Relaxed structures: Fm-3m PaAs(100) on Fm-3m BaO(100)

5 cells of PaAs(100) on 5 of BaO(100), with [03-1] along [01-3]; the film is strained by −4.3% and −4.3% in the plane and +1.2% along its normal. The learned potential PET-MAD placed the film on the substrate, for up to three pairs of terminations. DFT then relaxed up to 6 Å on each side of the interface, with the rest of the substrate held and the rest of the film rigid, and the same atoms of each slab alone.

The interface (20 As, 35 Ba, 35 O and 20 Pa atoms), relaxed in r2SCAN+rVV10:
110
Lattice="3.9007 7.8013 0 -7.8013 3.9007 0 0 0 43.2" pbc="T T F"
Ba -3.901 3.9 7.071
Ba 0 3.9 7.071
Ba -3.901 7.8 7.071
Ba -0.001 7.8 7.071
Ba 3.9 7.8 7.071
O -1.955 1.942 7.209
O -5.856 5.843 7.209
O -1.955 5.843 7.209
O 1.946 5.843 7.209
O -1.955 9.743 7.209
O -0.007 0.004 9.742
O -3.908 3.905 9.742
O -0.007 3.905 9.742
O -3.908 7.806 9.742
O -0.007 7.806 9.742
Ba -1.947 1.954 9.8
Ba -5.848 5.855 9.8
Ba -1.947 5.855 9.8
Ba 1.953 5.855 9.8
Ba -1.947 9.755 9.8
Ba 0 0 12.58
O -1.95 1.95 12.58
Ba -3.901 3.901 12.58
Ba 0 3.901 12.58
O -5.851 5.851 12.58
O -1.95 5.851 12.58
O 1.95 5.851 12.58
Ba -3.901 7.801 12.58
Ba 0 7.801 12.58
O -1.95 9.752 12.58
O 0 0 15.339
Ba -1.95 1.95 15.339
O -3.901 3.901 15.339
O 0 3.901 15.339
Ba -5.851 5.851 15.339
Ba -1.95 5.851 15.339
Ba 1.95 5.851 15.339
O -3.901 7.801 15.339
O 0 7.801 15.339
Ba -1.95 9.752 15.339
Ba 0 0 18.097
O -1.95 1.95 18.097
Ba -3.901 3.901 18.097
Ba 0 3.901 18.097
O -5.851 5.851 18.097
O -1.95 5.851 18.097
O 1.95 5.851 18.097
Ba -3.901 7.801 18.097
Ba 0 7.801 18.097
O -1.95 9.752 18.097
Ba -1.974 1.933 20.801
Ba 1.923 5.837 20.828
Ba -1.958 9.75 20.781
O -0.089 3.769 20.935
Ba -5.845 5.84 20.865
Ba -1.945 5.835 20.916
O 3.892 7.786 20.903
O -3.839 7.873 20.89
O -0.038 7.889 21.026
O -3.887 3.781 21.219
O 1.681 5.704 23.285
O -5.829 5.822 23.38
O -1.966 5.806 23.441
Ba 0 0.086 23.695
Ba -4.086 7.796 23.674
Ba 0.016 3.865 23.756
Ba 0.032 7.511 23.846
Ba -3.847 4.211 23.942
O -1.871 1.48 24.759
O -3.16 9.802 24.975
As -1.432 4.094 26.845
As -6.809 4.848 26.822
As 1.637 6.347 26.769
Pa -1.795 1.342 26.867
As -3.792 7.076 26.862
As -0.62 9.486 26.879
Pa -3.357 9.86 27.011
Pa 1.301 3.651 27.486
Pa -1.056 6.755 27.481
Pa -4.147 4.407 27.552
Pa -1.437 4.023 29.935
Pa -6.897 4.802 29.915
Pa 1.678 6.362 29.901
Pa -3.78 7.142 29.936
Pa -0.657 9.483 29.931
As -1.824 1.286 29.986
As -3.395 9.877 30.067
As 1.29 3.632 30.258
As -4.17 4.404 30.292
As -1.048 6.759 30.255
As -1.441 4.023 32.845
As -6.902 4.803 32.845
As 1.679 6.364 32.845
As -3.782 7.144 32.845
As -0.661 9.484 32.845
Pa -1.829 1.291 33.053
Pa 1.292 3.631 33.053
Pa -4.169 4.412 33.053
Pa -1.049 6.752 33.053
Pa -3.389 9.873 33.053
Pa -1.45 4.012 35.622
Pa -6.911 4.792 35.622
Pa 1.671 6.352 35.622
Pa -3.79 7.133 35.622
Pa -0.67 9.473 35.622
As -1.842 1.279 36.122
As 1.279 3.62 36.122
As -4.182 4.4 36.122
As -1.062 6.74 36.122
As -3.402 9.861 36.122

The strained slab of Fm-3m PaAs(100) alone (20 As and 20 Pa atoms), relaxed in r2SCAN+rVV10:
40
Lattice="3.9007 7.8013 0 -7.8013 3.9007 0 0 0 22.4" pbc="T T F"
As -1.47 4.003 6.529
As -6.931 4.784 6.529
As 1.65 6.344 6.529
As -3.811 7.124 6.531
As -0.69 9.464 6.53
Pa -1.861 1.273 7.085
Pa 1.26 3.613 7.085
Pa -4.201 4.393 7.085
Pa -1.08 6.734 7.085
Pa -3.421 9.854 7.085
Pa -1.465 4.007 9.619
Pa -6.926 4.787 9.62
Pa 1.655 6.347 9.62
Pa -3.806 7.128 9.62
Pa -0.685 9.468 9.62
As -1.855 1.276 9.911
As 1.266 3.617 9.911
As -4.195 4.397 9.911
As -1.075 6.737 9.911
As -3.415 9.858 9.911
As -1.466 4.015 12.549
As -6.927 4.795 12.549
As 1.654 6.355 12.549
As -3.807 7.136 12.549
As -0.686 9.476 12.549
Pa -1.854 1.283 12.757
Pa 1.267 3.623 12.757
Pa -4.194 4.403 12.757
Pa -1.074 6.744 12.757
Pa -3.414 9.864 12.757
Pa -1.475 4.004 15.327
Pa -6.936 4.784 15.327
Pa 1.646 6.344 15.327
Pa -3.815 7.124 15.327
Pa -0.695 9.465 15.327
As -1.867 1.271 15.827
As 1.254 3.611 15.827
As -4.207 4.391 15.827
As -1.087 6.732 15.827
As -3.427 9.852 15.827
